Relaxed structures: F-43m InSb(110) on Fm-3m Mg2Sn(110)

1 cell of InSb(110) on 1 of Mg2Sn(110), with [1-10] along [1-10]; the film is strained by +3.2% and +3.2% in the plane and −2.2% along its normal. The learned potential PET-MAD placed the film on the substrate, for up to three pairs of terminations. DFT then relaxed up to 6 Å on each side of the interface, with the rest of the substrate held and the rest of the film rigid, and the same atoms of each slab alone.

The interface (10 In, 20 Mg, 10 Sb and 10 Sn atoms), relaxed in r2SCAN+rVV10:
50
Lattice="4.7641 0 0 0 6.7374 0 0 0 57.6" pbc="T T F"
Sn 2.385 3.37 6.592
Mg 0.003 1.825 6.876
Mg 0.003 4.908 6.878
Sn 4.763 0 9.087
Mg 2.383 1.732 9.06
Mg 2.385 5.004 9.057
Mg 0 1.684 11.483
Sn 2.382 3.369 11.483
Mg 0 5.053 11.483
Sn 0 0 13.865
Mg 2.382 1.684 13.865
Mg 2.382 5.053 13.865
Mg 0 1.684 16.247
Sn 2.382 3.369 16.247
Mg 0 5.053 16.247
Sn 0 0 18.629
Mg 2.382 1.684 18.629
Mg 2.382 5.053 18.629
Mg 0 1.684 21.011
Sn 2.382 3.369 21.011
Mg 0 5.053 21.011
Sn 0 0 23.393
Mg 2.382 1.684 23.393
Mg 2.382 5.053 23.393
Mg 4.763 1.712 25.754
Sn 2.381 3.358 25.777
Mg 4.763 5.065 25.789
Mg 2.381 5.191 28.002
Sn 4.763 0.085 28.157
Mg 2.381 1.762 28.263
Sb 2.38 3.568 30.511
In 4.762 5.235 30.553
Sb 4.759 0.258 32.788
In 2.377 1.868 32.807
Sb 2.375 3.632 35.043
In 4.759 5.265 35.042
Sb 4.757 0.263 37.3
In 2.377 1.896 37.3
Sb 2.375 3.632 39.558
In 4.759 5.265 39.557
Sb 4.757 0.263 41.815
In 2.377 1.896 41.814
Sb 2.375 3.632 44.072
In 4.759 5.265 44.072
Sb 4.757 0.263 46.329
In 2.377 1.896 46.329
Sb 2.38 3.684 48.566
In 0.001 5.303 48.633
In 2.368 1.434 50.247
Sb 4.75 0.1 51.047

The strained slab of F-43m InSb(110) alone (10 In and 10 Sb atoms), relaxed in r2SCAN+rVV10:
20
Lattice="4.7641 0 0 0 6.7374 0 0 0 34.56" pbc="T T F"
Sb 2.367 3.461 6.9
In 4.748 4.797 7.706
In 2.37 1.947 9.315
Sb 4.752 0.316 9.393
Sb 2.37 3.632 11.635
In 4.753 5.266 11.635
Sb 4.752 0.264 13.893
In 2.371 1.897 13.892
In 4.753 5.266 16.149
Sb 2.37 3.632 16.15
Sb 4.752 0.264 18.407
In 2.371 1.897 18.407
Sb 2.37 3.632 20.664
In 4.753 5.266 20.664
Sb 4.752 0.264 22.922
In 2.371 1.897 22.921
Sb 2.374 3.685 25.158
In 4.76 5.303 25.226
In 2.363 1.435 26.839
Sb 4.745 0.101 27.639
